Relaxed structures from a DFT study of hexafluoroacetylacetone (enol) adsorbed on amorphous HfO2 with 6.7 OH per nm²

They can include metastable forms and reference structures, such as a clean host or a free molecule. Learned potentials proposed many of the starting structures, and made any amorphous part.

A slab (C5F6H16Hf28O65), relaxed in r2SCAN+rVV10 with the first 49 atoms held:
120
Lattice="11.0452 0 0 -0.3012 10.8186 0 0 0 34" pbc="T T F"
H 3.936 6.808 5
O 4.146 7.473 5.655
H 0.503 1.544 6.021
H 2.618 3.776 6.006
O 1.034 0.885 6.479
O 1.971 3.436 6.627
H 6.892 8.544 6.691
O 1.544 9.102 6.869
O 9.528 8.735 7.066
Hf 3.057 7.979 7.209
H 4.377 10.627 7.22
O 2.018 6.307 7.3
O 4.565 9.685 7.311
O 6.901 8.257 7.61
Hf -0.088 9.996 7.559
O 10.165 4.413 7.75
Hf 2.333 1.742 7.914
O 4.261 1.958 7.916
Hf 1.026 4.792 7.981
H 6.879 6.044 7.958
O 9.872 0.572 8.287
O 6.962 5.309 8.578
O 7.571 2.533 8.751
Hf 8.725 8.243 8.782
O 1.72 0.124 8.932
Hf 5.617 9.168 9.042
O 1.548 3.061 9.13
Hf 8.717 4.309 9.109
O 3.958 7.954 9.117
Hf 5.618 2.347 9.356
O 9.403 6.454 9.389
O 10.53 9.066 9.431
O 5.564 0.263 9.567
Hf 8.797 1.012 9.78
O 7.66 9.826 9.836
O 0.983 5.385 9.872
O 5.046 4.194 9.951
O 6.887 7.56 9.973
O 9.74 2.813 10.215
Hf 6.206 5.764 10.69
O 1.466 8.172 10.661
Hf 0.733 10.249 10.7
Hf -0.152 6.857 10.828
Hf 0.517 3.438 10.92
O 7.726 4.499 10.956
O 4.279 2.079 11.061
O 6.846 1.814 11.203
Hf 3.387 7.977 11.179
O 5.192 9.052 11.168
O 9.966 0.152 11.251
O 0.979 1.472 11.321
O 4.168 6.116 11.332
O 2.805 10.186 11.54
Hf 5.187 0.316 11.628
O 10.301 5.048 11.6
Hf 7.352 8.704 11.748
Hf 4.026 3.999 11.767
O 9.382 8.089 11.765
O 2.09 3.868 12.168
O 6.721 6.882 12.473
O 6.693 10.467 12.512
Hf 7.473 3.116 12.634
O 5.766 4.236 12.614
O 0.464 9.864 12.736
O 0.382 6.894 12.933
Hf 10.779 1.055 12.971
O 8.853 1.714 13.247
O -0.076 3.143 13.2
O 2.968 8.127 13.242
O 4.431 0.214 13.496
Hf 10.217 5.141 13.583
Hf 10.078 8.579 13.69
Hf 2.293 10.153 13.712
O 8.275 4.683 13.807
O 7.933 8.755 13.824
H 5.783 4.841 13.946
O 1.589 1.217 14.004
O 3.244 5.191 13.992
O 6.57 1.865 14.131
Hf 7.909 0.141 14.188
Hf 1.865 3.288 14.169
O 3.897 2.848 14.328
Hf 1.985 6.7 14.329
O 9.631 10.502 14.338
Hf 7.394 6.674 14.383
O 9.438 6.835 14.591
O 0.761 5.024 14.783
O 5.875 5.283 14.863
O 0.968 8.615 14.937
Hf 4.922 1.305 15.129
O 6.129 10.6 15.635
O 3.082 10.692 15.665
Hf 4.195 4.653 15.853
O 6.574 7.684 15.899
H 0.839 8.638 15.935
H 6.041 9.658 15.888
F 10.577 2.119 16.093
O 2.954 6.465 16.137
O 2.357 3.585 16.238
H 2.372 10.791 16.324
F 8.688 1.102 16.427
H 6.035 7.202 16.543
O 5.06 2.795 16.631
H 1.668 4.085 16.691
O 0.923 0.009 16.871
C 9.975 1.253 16.921
H 2.916 6.885 17.002
C 10.451 10.73 17.044
O 0.37 7.973 17.342
C 9.683 9.609 17.419
H 5.504 2.805 17.48
O 4.897 5.497 17.518
F 9.197 6.214 17.458
C 10.259 8.349 17.627
H 8.63 9.74 17.626
F 9.834 1.854 18.102
H 5.585 5.215 18.123
C 9.385 7.262 18.291
F 8.169 7.69 18.664
F 9.999 6.786 19.385

A slab (C5F6H16Hf28O65), relaxed in r2SCAN+rVV10 with the first 49 atoms held:
120
Lattice="11.0452 0 0 -0.3012 10.8186 0 0 0 34" pbc="T T F"
H 3.936 6.808 5
O 4.146 7.473 5.655
H 0.503 1.544 6.021
H 2.618 3.776 6.006
O 1.034 0.885 6.479
O 1.971 3.436 6.627
H 6.892 8.544 6.691
O 1.544 9.102 6.869
O 9.528 8.735 7.066
Hf 3.057 7.979 7.209
H 4.377 10.627 7.22
O 2.018 6.307 7.3
O 4.565 9.685 7.311
O 6.901 8.257 7.61
Hf -0.088 9.996 7.559
O 10.165 4.413 7.75
Hf 2.333 1.742 7.914
O 4.261 1.958 7.916
Hf 1.026 4.792 7.981
H 6.879 6.044 7.958
O 9.872 0.572 8.287
O 6.962 5.309 8.578
O 7.571 2.533 8.751
Hf 8.725 8.243 8.782
O 1.72 0.124 8.932
Hf 5.617 9.168 9.042
O 1.548 3.061 9.13
Hf 8.717 4.309 9.109
O 3.958 7.954 9.117
Hf 5.618 2.347 9.356
O 9.403 6.454 9.389
O 10.53 9.066 9.431
O 5.564 0.263 9.567
Hf 8.797 1.012 9.78
O 7.66 9.826 9.836
O 0.983 5.385 9.872
O 5.046 4.194 9.951
O 6.887 7.56 9.973
O 9.74 2.813 10.215
Hf 6.206 5.764 10.69
O 1.466 8.172 10.661
Hf 0.733 10.249 10.7
Hf -0.152 6.857 10.828
Hf 0.517 3.438 10.92
O 7.726 4.499 10.956
O 4.279 2.079 11.061
O 6.846 1.814 11.203
Hf 3.387 7.977 11.179
O 5.192 9.052 11.168
O 9.965 0.186 11.254
O 1.008 1.499 11.349
O 4.189 6.143 11.371
O 10.279 5.055 11.613
O 2.786 10.173 11.584
Hf 5.183 0.315 11.664
Hf 7.39 8.709 11.747
Hf 4.031 3.94 11.798
O 9.416 8.124 11.778
O 2.053 4.093 12.144
O 6.841 6.867 12.446
O 6.707 10.461 12.535
Hf 7.421 3.168 12.623
O 5.771 4.356 12.637
O 0.444 9.9 12.715
O 0.393 6.873 12.935
Hf 10.748 1.073 12.977
O -0.07 3.16 13.186
O 8.822 1.775 13.335
O 3.038 8.059 13.275
O 4.457 0.055 13.569
O 3.801 2.745 13.595
Hf 10.197 5.16 13.6
Hf 10.14 8.615 13.722
Hf 2.223 10.106 13.756
O 8.242 4.734 13.851
O 7.97 8.782 13.857
O 6.442 1.883 14.011
H 4.639 7.964 14.048
O 1.525 1.211 14.058
Hf 1.851 3.329 14.053
H 5.703 5.035 14.095
Hf 7.873 0.195 14.213
O 3.17 5.138 14.31
O 9.622 10.542 14.324
Hf 1.881 6.817 14.414
Hf 7.387 6.781 14.394
O 5.479 8.14 14.526
O 9.45 6.859 14.594
O 0.744 5.005 14.848
H 5.425 9.06 14.831
Hf 4.652 1.567 14.939
O 0.987 8.624 14.87
O 5.816 5.514 14.979
O 6.259 0 15.709
O 3.009 10.811 15.697
O 2.913 2.972 15.93
H 6.324 3.343 16.038
Hf 4.111 4.873 16.046
O 3.165 6.854 16.123
O 5.39 3.16 16.188
H 2.608 0.187 16.326
H 8.095 9.164 16.338
O 7.396 7.533 16.435
O 7.964 10.141 16.401
H 2.571 2.954 16.835
C 6.62 10.362 16.841
H 3.093 7.447 16.874
F 7.665 1.755 17.273
C 6.496 7.919 17.31
C 6.046 9.167 17.528
F 5.851 5.641 17.604
C 7.041 0.707 17.85
O 3.268 4.647 17.837
F 5.825 1.11 18.247
C 6.06 6.834 18.269
H 5.307 9.346 18.296
H 3.252 5.168 18.637
F 7.74 0.368 18.934
F 4.92 7.106 18.919
F 6.998 6.563 19.174

A slab (C5F6H16Hf28O65), relaxed in r2SCAN+rVV10 with the first 49 atoms held:
120
Lattice="11.0452 0 0 -0.3012 10.8186 0 0 0 34" pbc="T T F"
H 3.936 6.808 5
O 4.146 7.473 5.655
H 0.503 1.544 6.021
H 2.618 3.776 6.006
O 1.034 0.885 6.479
O 1.971 3.436 6.627
H 6.892 8.544 6.691
O 1.544 9.102 6.869
O 9.528 8.735 7.066
Hf 3.057 7.979 7.209
H 4.377 10.627 7.22
O 2.018 6.307 7.3
O 4.565 9.685 7.311
O 6.901 8.257 7.61
Hf -0.088 9.996 7.559
O 10.165 4.413 7.75
Hf 2.333 1.742 7.914
O 4.261 1.958 7.916
Hf 1.026 4.792 7.981
H 6.879 6.044 7.958
O 9.872 0.572 8.287
O 6.962 5.309 8.578
O 7.571 2.533 8.751
Hf 8.725 8.243 8.782
O 1.72 0.124 8.932
Hf 5.617 9.168 9.042
O 1.548 3.061 9.13
Hf 8.717 4.309 9.109
O 3.958 7.954 9.117
Hf 5.618 2.347 9.356
O 9.403 6.454 9.389
O 10.53 9.066 9.431
O 5.564 0.263 9.567
Hf 8.797 1.012 9.78
O 7.66 9.826 9.836
O 0.983 5.385 9.872
O 5.046 4.194 9.951
O 6.887 7.56 9.973
O 9.74 2.813 10.215
Hf 6.206 5.764 10.69
O 1.466 8.172 10.661
Hf 0.733 10.249 10.7
Hf -0.152 6.857 10.828
Hf 0.517 3.438 10.92
O 7.726 4.499 10.956
O 4.279 2.079 11.061
O 6.846 1.814 11.203
Hf 3.387 7.977 11.179
O 5.192 9.052 11.168
O 9.973 0.16 11.243
O 0.99 1.482 11.339
O 4.173 6.113 11.331
O 2.798 10.167 11.546
Hf 5.17 0.3 11.639
O 10.295 5.037 11.588
Hf 4.024 3.999 11.767
O 9.402 8.093 11.793
Hf 7.375 8.715 11.761
O 2.083 3.878 12.169
O 6.735 6.893 12.476
O 6.682 10.466 12.537
Hf 7.477 3.119 12.603
O 5.771 4.248 12.604
O 0.454 9.9 12.722
O 0.394 6.861 12.918
Hf 10.783 1.063 12.971
O 8.851 1.713 13.225
O -0.081 3.154 13.234
O 3.011 8.108 13.251
O 4.398 0.184 13.516
Hf 10.222 5.15 13.572
Hf 10.152 8.59 13.743
O 8.284 4.68 13.796
Hf 2.242 10.081 13.751
H 5.806 4.849 13.922
O 7.947 8.768 13.857
O 3.191 5.21 14.025
O 1.553 1.231 14.08
O 6.56 1.89 14.119
Hf 7.928 0.151 14.215
Hf 1.856 3.321 14.165
O 3.897 2.869 14.289
Hf 7.416 6.694 14.381
Hf 1.918 6.804 14.385
O 9.652 10.518 14.36
O 9.453 6.83 14.604
O 0.724 5.038 14.845
O 5.894 5.282 14.848
O 0.979 8.613 14.863
Hf 4.919 1.317 15.082
O 6.126 10.625 15.652
O 3.089 10.673 15.701
Hf 4.185 4.669 15.792
O 6.605 7.643 15.946
H 6.022 9.684 15.895
O 8.669 1.54 16.082
H 8.305 3.355 16.087
O 2.943 6.439 16.186
O 2.352 3.576 16.258
H 2.477 10.711 16.441
H 6.024 7.133 16.53
O 5.045 2.795 16.616
H 1.705 4.183 16.636
O 8.621 4.156 16.574
C 9.607 1.481 16.889
H 3.146 6.9 17.003
F 9.038 9.932 16.996
F 0.028 10.71 16.961
C 9.673 3.861 17.291
C 10.125 0.111 17.38
F 10.085 6.189 17.352
C 10.219 2.624 17.47
O 4.916 5.513 17.488
H 5.184 2.771 17.564
H 5.703 5.184 17.928
C 10.203 5.073 18.049
H 0.033 2.509 18.114
F 0.448 4.901 18.378
F 10.148 0.121 18.729
F 9.505 5.21 19.192

A slab (C5F6H16Hf28O65), relaxed in r2SCAN+rVV10 with the first 49 atoms held:
120
Lattice="11.0452 0 0 -0.3012 10.8186 0 0 0 34" pbc="T T F"
H 3.936 6.808 5
O 4.146 7.473 5.655
H 0.503 1.544 6.021
H 2.618 3.776 6.006
O 1.034 0.885 6.479
O 1.971 3.436 6.627
H 6.892 8.544 6.691
O 1.544 9.102 6.869
O 9.528 8.735 7.066
Hf 3.057 7.979 7.209
H 4.377 10.627 7.22
O 2.018 6.307 7.3
O 4.565 9.685 7.311
O 6.901 8.257 7.61
Hf -0.088 9.996 7.559
O 10.165 4.413 7.75
Hf 2.333 1.742 7.914
O 4.261 1.958 7.916
Hf 1.026 4.792 7.981
H 6.879 6.044 7.958
O 9.872 0.572 8.287
O 6.962 5.309 8.578
O 7.571 2.533 8.751
Hf 8.725 8.243 8.782
O 1.72 0.124 8.932
Hf 5.617 9.168 9.042
O 1.548 3.061 9.13
Hf 8.717 4.309 9.109
O 3.958 7.954 9.117
Hf 5.618 2.347 9.356
O 9.403 6.454 9.389
O 10.53 9.066 9.431
O 5.564 0.263 9.567
Hf 8.797 1.012 9.78
O 7.66 9.826 9.836
O 0.983 5.385 9.872
O 5.046 4.194 9.951
O 6.887 7.56 9.973
O 9.74 2.813 10.215
Hf 6.206 5.764 10.69
O 1.466 8.172 10.661
Hf 0.733 10.249 10.7
Hf -0.152 6.857 10.828
Hf 0.517 3.438 10.92
O 7.726 4.499 10.956
O 4.279 2.079 11.061
O 6.846 1.814 11.203
Hf 3.387 7.977 11.179
O 5.192 9.052 11.168
O 9.95 0.162 11.266
O 0.976 1.476 11.333
O 4.176 6.114 11.332
O 2.793 10.176 11.541
Hf 5.159 0.301 11.633
O 10.296 5.04 11.594
Hf 7.383 8.706 11.744
Hf 4.03 4 11.776
O 9.403 8.089 11.787
O 2.089 3.879 12.158
O 6.737 6.891 12.469
O 6.692 10.464 12.496
Hf 7.481 3.122 12.615
O 5.78 4.247 12.613
O 0.447 9.902 12.726
O 0.38 6.874 12.921
Hf 10.784 1.063 12.984
O -0.075 3.154 13.214
O 3.011 8.113 13.242
O 8.858 1.72 13.271
O 4.423 0.151 13.516
Hf 10.221 5.15 13.579
Hf 10.155 8.588 13.742
O 8.278 4.701 13.802
O 7.951 8.77 13.835
Hf 2.247 10.091 13.754
H 5.806 4.862 13.932
O 3.21 5.213 14.013
O 1.569 1.224 14.054
O 6.565 1.864 14.104
Hf 7.904 0.132 14.161
Hf 1.86 3.321 14.155
O 3.901 2.863 14.264
Hf 7.409 6.698 14.37
Hf 1.928 6.796 14.371
O 9.642 10.516 14.404
O 9.452 6.84 14.635
O 0.749 5.042 14.805
O 5.886 5.309 14.85
O 0.98 8.617 14.863
Hf 4.91 1.322 15.078
O 6.141 10.622 15.634
O 3.069 10.73 15.703
Hf 4.183 4.68 15.802
O 6.569 7.705 15.897
H 6.029 9.675 15.858
F 10.575 1.974 16.249
O 2.357 3.578 16.234
O 2.943 6.452 16.17
H 2.68 0.131 16.341
H 5.993 7.199 16.492
F 8.71 0.916 16.599
O 5.037 2.806 16.596
H 1.674 4.126 16.638
C 9.985 1.082 17.038
H 3.058 6.884 17.02
C 10.475 10.579 17.137
H 8.712 9.258 17.214
O 0.657 10.707 17.216
C 9.785 9.342 17.31
F 10.559 5.915 17.402
H 5.356 2.796 17.5
O 4.91 5.535 17.486
H 1.087 9.17 17.507
C 10.536 8.255 17.666
F 8.635 6.846 17.773
O 0.79 8.254 17.795
H 5.674 5.21 17.965
C 9.938 6.91 18.044
F 9.894 1.609 18.267
F 10.1 6.709 19.364

A slab (C5F6H16Hf28O65), relaxed in r2SCAN+rVV10 with the first 49 atoms held:
120
Lattice="11.0452 0 0 -0.3012 10.8186 0 0 0 34" pbc="T T F"
H 3.936 6.808 5
O 4.146 7.473 5.655
H 0.503 1.544 6.021
H 2.618 3.776 6.006
O 1.034 0.885 6.479
O 1.971 3.436 6.627
H 6.892 8.544 6.691
O 1.544 9.102 6.869
O 9.528 8.735 7.066
Hf 3.057 7.979 7.209
H 4.377 10.627 7.22
O 2.018 6.307 7.3
O 4.565 9.685 7.311
O 6.901 8.257 7.61
Hf -0.088 9.996 7.559
O 10.165 4.413 7.75
Hf 2.333 1.742 7.914
O 4.261 1.958 7.916
Hf 1.026 4.792 7.981
H 6.879 6.044 7.958
O 9.872 0.572 8.287
O 6.962 5.309 8.578
O 7.571 2.533 8.751
Hf 8.725 8.243 8.782
O 1.72 0.124 8.932
Hf 5.617 9.168 9.042
O 1.548 3.061 9.13
Hf 8.717 4.309 9.109
O 3.958 7.954 9.117
Hf 5.618 2.347 9.356
O 9.403 6.454 9.389
O 10.53 9.066 9.431
O 5.564 0.263 9.567
Hf 8.797 1.012 9.78
O 7.66 9.826 9.836
O 0.983 5.385 9.872
O 5.046 4.194 9.951
O 6.887 7.56 9.973
O 9.74 2.813 10.215
Hf 6.206 5.764 10.69
O 1.466 8.172 10.661
Hf 0.733 10.249 10.7
Hf -0.152 6.857 10.828
Hf 0.517 3.438 10.92
O 7.726 4.499 10.956
O 4.279 2.079 11.061
O 6.846 1.814 11.203
Hf 3.387 7.977 11.179
O 5.192 9.052 11.168
O 9.987 0.172 11.23
O 4.18 6.129 11.348
O 1.006 1.494 11.351
Hf 5.203 0.304 11.648
O 10.289 5.045 11.591
O 2.783 10.175 11.553
Hf 4.03 3.955 11.809
O 9.401 8.112 11.841
Hf 7.377 8.714 11.777
O 2.063 4.008 12.155
O 6.794 6.877 12.447
Hf 7.469 3.142 12.584
O 5.796 4.345 12.601
O 6.71 10.456 12.574
O 0.442 9.904 12.726
O 0.42 6.847 12.915
Hf 10.761 1.065 12.964
O 8.838 1.746 13.224
O -0.069 3.154 13.193
O 3.006 8.122 13.264
O 4.42 0.133 13.509
Hf 10.28 5.134 13.576
Hf 2.242 10.096 13.736
O 3.858 2.842 13.842
O 8.3 4.749 13.75
H 5.707 5.09 13.811
Hf 10.157 8.612 13.775
O 6.499 1.916 14.02
O 7.882 8.686 13.975
O 1.524 1.238 14.083
Hf 1.866 3.314 14.101
O 3.228 5.281 14.094
Hf 7.894 0.239 14.284
Hf 7.544 6.623 14.315
O 9.594 10.515 14.315
Hf 1.9 6.829 14.386
O 9.551 6.814 14.623
O 5.813 5.551 14.746
O 0.786 4.997 14.842
O 0.972 8.636 14.866
Hf 4.81 1.467 14.968
O 3.054 10.803 15.689
O 5.98 10.797 15.653
Hf 4.218 4.887 15.819
O 8.535 1.51 16.046
H 5.661 9.957 15.991
O 2.657 3.419 16.137
O 2.915 6.547 16.238
O 5.296 3.088 16.332
H 2.679 0.133 16.358
H 6.256 3.207 16.398
O 7.353 6.844 16.506
H 1.975 3.674 16.772
O 8.617 4.435 16.793
H 8.021 6.196 16.828
C 9.472 1.54 16.875
H 6.483 6.503 16.895
F -0.058 10.788 16.93
F 8.968 9.976 16.967
H 2.976 7.035 17.062
C 9.644 3.989 17.325
C 10.034 0.182 17.368
C 10.085 2.656 17.441
O 5.134 5.771 17.442
F 10.425 6.238 17.5
H 10.929 2.47 18.092
F 0.791 4.705 18.101
C 10.519 5.035 18.063
H 5.499 5.178 18.107
F 10.077 0.143 18.712
F 10.116 5.148 19.342

A slab (C5F6H16Hf28O65), relaxed in r2SCAN+rVV10 with the first 49 atoms held:
120
Lattice="11.0452 0 0 -0.3012 10.8186 0 0 0 34" pbc="T T F"
H 3.936 6.808 5
O 4.146 7.473 5.655
H 0.503 1.544 6.021
H 2.618 3.776 6.006
O 1.034 0.885 6.479
O 1.971 3.436 6.627
H 6.892 8.544 6.691
O 1.544 9.102 6.869
O 9.528 8.735 7.066
Hf 3.057 7.979 7.209
H 4.377 10.627 7.22
O 2.018 6.307 7.3
O 4.565 9.685 7.311
O 6.901 8.257 7.61
Hf -0.088 9.996 7.559
O 10.165 4.413 7.75
Hf 2.333 1.742 7.914
O 4.261 1.958 7.916
Hf 1.026 4.792 7.981
H 6.879 6.044 7.958
O 9.872 0.572 8.287
O 6.962 5.309 8.578
O 7.571 2.533 8.751
Hf 8.725 8.243 8.782
O 1.72 0.124 8.932
Hf 5.617 9.168 9.042
O 1.548 3.061 9.13
Hf 8.717 4.309 9.109
O 3.958 7.954 9.117
Hf 5.618 2.347 9.356
O 9.403 6.454 9.389
O 10.53 9.066 9.431
O 5.564 0.263 9.567
Hf 8.797 1.012 9.78
O 7.66 9.826 9.836
O 0.983 5.385 9.872
O 5.046 4.194 9.951
O 6.887 7.56 9.973
O 9.74 2.813 10.215
Hf 6.206 5.764 10.69
O 1.466 8.172 10.661
Hf 0.733 10.249 10.7
Hf -0.152 6.857 10.828
Hf 0.517 3.438 10.92
O 7.726 4.499 10.956
O 4.279 2.079 11.061
O 6.846 1.814 11.203
Hf 3.387 7.977 11.179
O 5.192 9.052 11.168
O 9.973 0.18 11.253
O 1.003 1.491 11.347
O 4.185 6.13 11.349
Hf 5.167 0.3 11.633
O 10.279 5.042 11.577
O 2.794 10.19 11.558
Hf 4.031 3.959 11.803
O 9.408 8.129 11.799
Hf 7.385 8.679 11.764
O 2.069 3.999 12.151
O 6.814 6.855 12.486
O 6.707 10.456 12.503
Hf 7.481 3.157 12.587
O 5.796 4.316 12.59
O 0.451 9.924 12.732
O 0.411 6.86 12.892
Hf 10.774 1.075 12.983
O -0.067 3.159 13.181
O 8.846 1.751 13.275
O 2.995 8.133 13.258
O 4.459 0.12 13.534
Hf 10.239 5.142 13.556
Hf 10.144 8.639 13.749
O 8.282 4.735 13.764
H 5.736 5.005 13.835
Hf 2.253 10.102 13.755
O 3.865 2.843 13.895
O 7.906 8.741 13.907
O 6.532 1.919 14.046
O 1.539 1.248 14.083
Hf 1.861 3.336 14.107
O 3.213 5.284 14.089
Hf 7.877 0.172 14.162
Hf 7.489 6.664 14.421
Hf 1.876 6.832 14.373
O 9.591 10.542 14.364
O 9.52 6.849 14.534
O 0.76 5.023 14.813
O 5.817 5.46 14.764
O 0.957 8.644 14.865
Hf 4.844 1.471 14.982
O 6.458 0.056 15.711
O 3.085 10.805 15.696
Hf 4.188 4.907 15.829
O 6.392 7.826 16.016
H 5.929 9.996 16.048
O 2.58 3.477 16.155
F 9.584 3.491 16.156
O 2.832 6.537 16.242
H 2.746 0.102 16.406
O 5.211 3.08 16.4
O 8.028 5.745 16.474
H 7.187 8.099 16.543
H 6.151 3.215 16.571
H 5.872 7.186 16.593
H 1.882 3.767 16.755
O 8.77 8.57 16.915
H 2.927 7.077 17.03
C 9.122 5.627 17.091
C 9.505 4.156 17.332
O 5.062 5.938 17.367
C 9.749 7.993 17.409
F -0.143 10.087 17.358
C 9.986 6.607 17.55
H 5.824 5.521 17.783
F 10.677 3.981 17.963
H -0.145 6.298 18.031
F 1.015 8.382 18.028
C -0.218 8.93 18.012
F 8.554 3.54 18.058
F 10.503 9.202 19.292

A slab (H14Hf28O63), relaxed in r2SCAN+rVV10 with the first 49 atoms held:
105
Lattice="11.0452 0 0 -0.3012 10.8186 0 0 0 30" pbc="T T F"
H 3.936 6.808 5
O 4.146 7.473 5.655
H 0.503 1.544 6.021
H 2.618 3.776 6.006
O 1.034 0.885 6.479
O 1.971 3.436 6.627
H 6.892 8.544 6.691
O 1.544 9.102 6.869
O 9.528 8.735 7.066
Hf 3.057 7.979 7.209
H 4.377 10.627 7.22
O 2.018 6.307 7.3
O 4.565 9.685 7.311
O 6.901 8.257 7.61
Hf -0.088 9.996 7.559
O 10.165 4.413 7.75
Hf 2.333 1.742 7.914
O 4.261 1.958 7.916
Hf 1.026 4.792 7.981
H 6.879 6.044 7.958
O 9.872 0.572 8.287
O 6.962 5.309 8.578
O 7.571 2.533 8.751
Hf 8.725 8.243 8.782
O 1.72 0.124 8.932
Hf 5.617 9.168 9.042
O 1.548 3.061 9.13
Hf 8.717 4.309 9.109
O 3.958 7.954 9.117
Hf 5.618 2.347 9.356
O 9.403 6.454 9.389
O 10.53 9.066 9.431
O 5.564 0.263 9.567
Hf 8.797 1.012 9.78
O 7.66 9.826 9.836
O 0.983 5.385 9.872
O 5.046 4.194 9.951
O 6.887 7.56 9.973
O 9.74 2.813 10.215
Hf 6.206 5.764 10.69
O 1.466 8.172 10.661
Hf 0.733 10.249 10.7
Hf -0.152 6.857 10.828
Hf 0.517 3.438 10.92
O 7.726 4.499 10.956
O 4.279 2.079 11.061
O 6.846 1.814 11.203
Hf 3.387 7.977 11.179
O 5.192 9.052 11.168
O 9.92 0.164 11.284
O 0.957 1.469 11.34
O 4.181 6.116 11.337
O 2.784 10.172 11.539
Hf 5.158 0.308 11.649
O 10.299 5.036 11.597
Hf 7.405 8.727 11.727
Hf 4.037 4.004 11.785
O 9.411 8.088 11.798
O 2.098 3.855 12.159
O 6.772 6.877 12.444
O 6.694 10.454 12.487
Hf 7.464 3.115 12.615
O 5.774 4.289 12.647
O 0.437 9.891 12.727
O 0.394 6.853 12.921
Hf 10.765 1.061 13.002
O -0.061 3.159 13.233
O 3.028 8.096 13.236
O 8.863 1.768 13.321
O 4.407 0.122 13.523
Hf 10.244 5.144 13.584
O 8.266 4.753 13.771
Hf 10.169 8.596 13.767
O 7.937 8.734 13.844
Hf 2.239 10.082 13.758
O 6.507 1.871 13.999
H 5.783 4.946 13.973
O 3.229 5.159 14.021
O 1.556 1.202 14.071
Hf 7.877 0.136 14.172
Hf 1.89 3.292 14.169
Hf 7.426 6.683 14.286
O 3.894 2.805 14.361
Hf 1.961 6.772 14.357
O 9.619 10.503 14.4
O 9.441 6.834 14.641
O 0.765 5.057 14.829
O 5.878 5.401 14.898
O 0.992 8.581 14.863
Hf 5.019 1.179 15.142
O 6.165 7.937 15.642
O 6.221 10.637 15.603
H 6.155 8.954 15.658
O 3.091 10.61 15.705
Hf 4.207 4.537 15.81
H 5.271 7.612 15.822
O 3.146 6.53 16.111
O 2.325 3.59 16.263
H 2.482 10.675 16.445
O 5.094 2.699 16.589
H 1.649 4.162 16.643
H 2.982 6.876 16.991
H 5.473 2.886 17.453
O 4.847 5.028 17.647
H 4.9 5.871 18.095
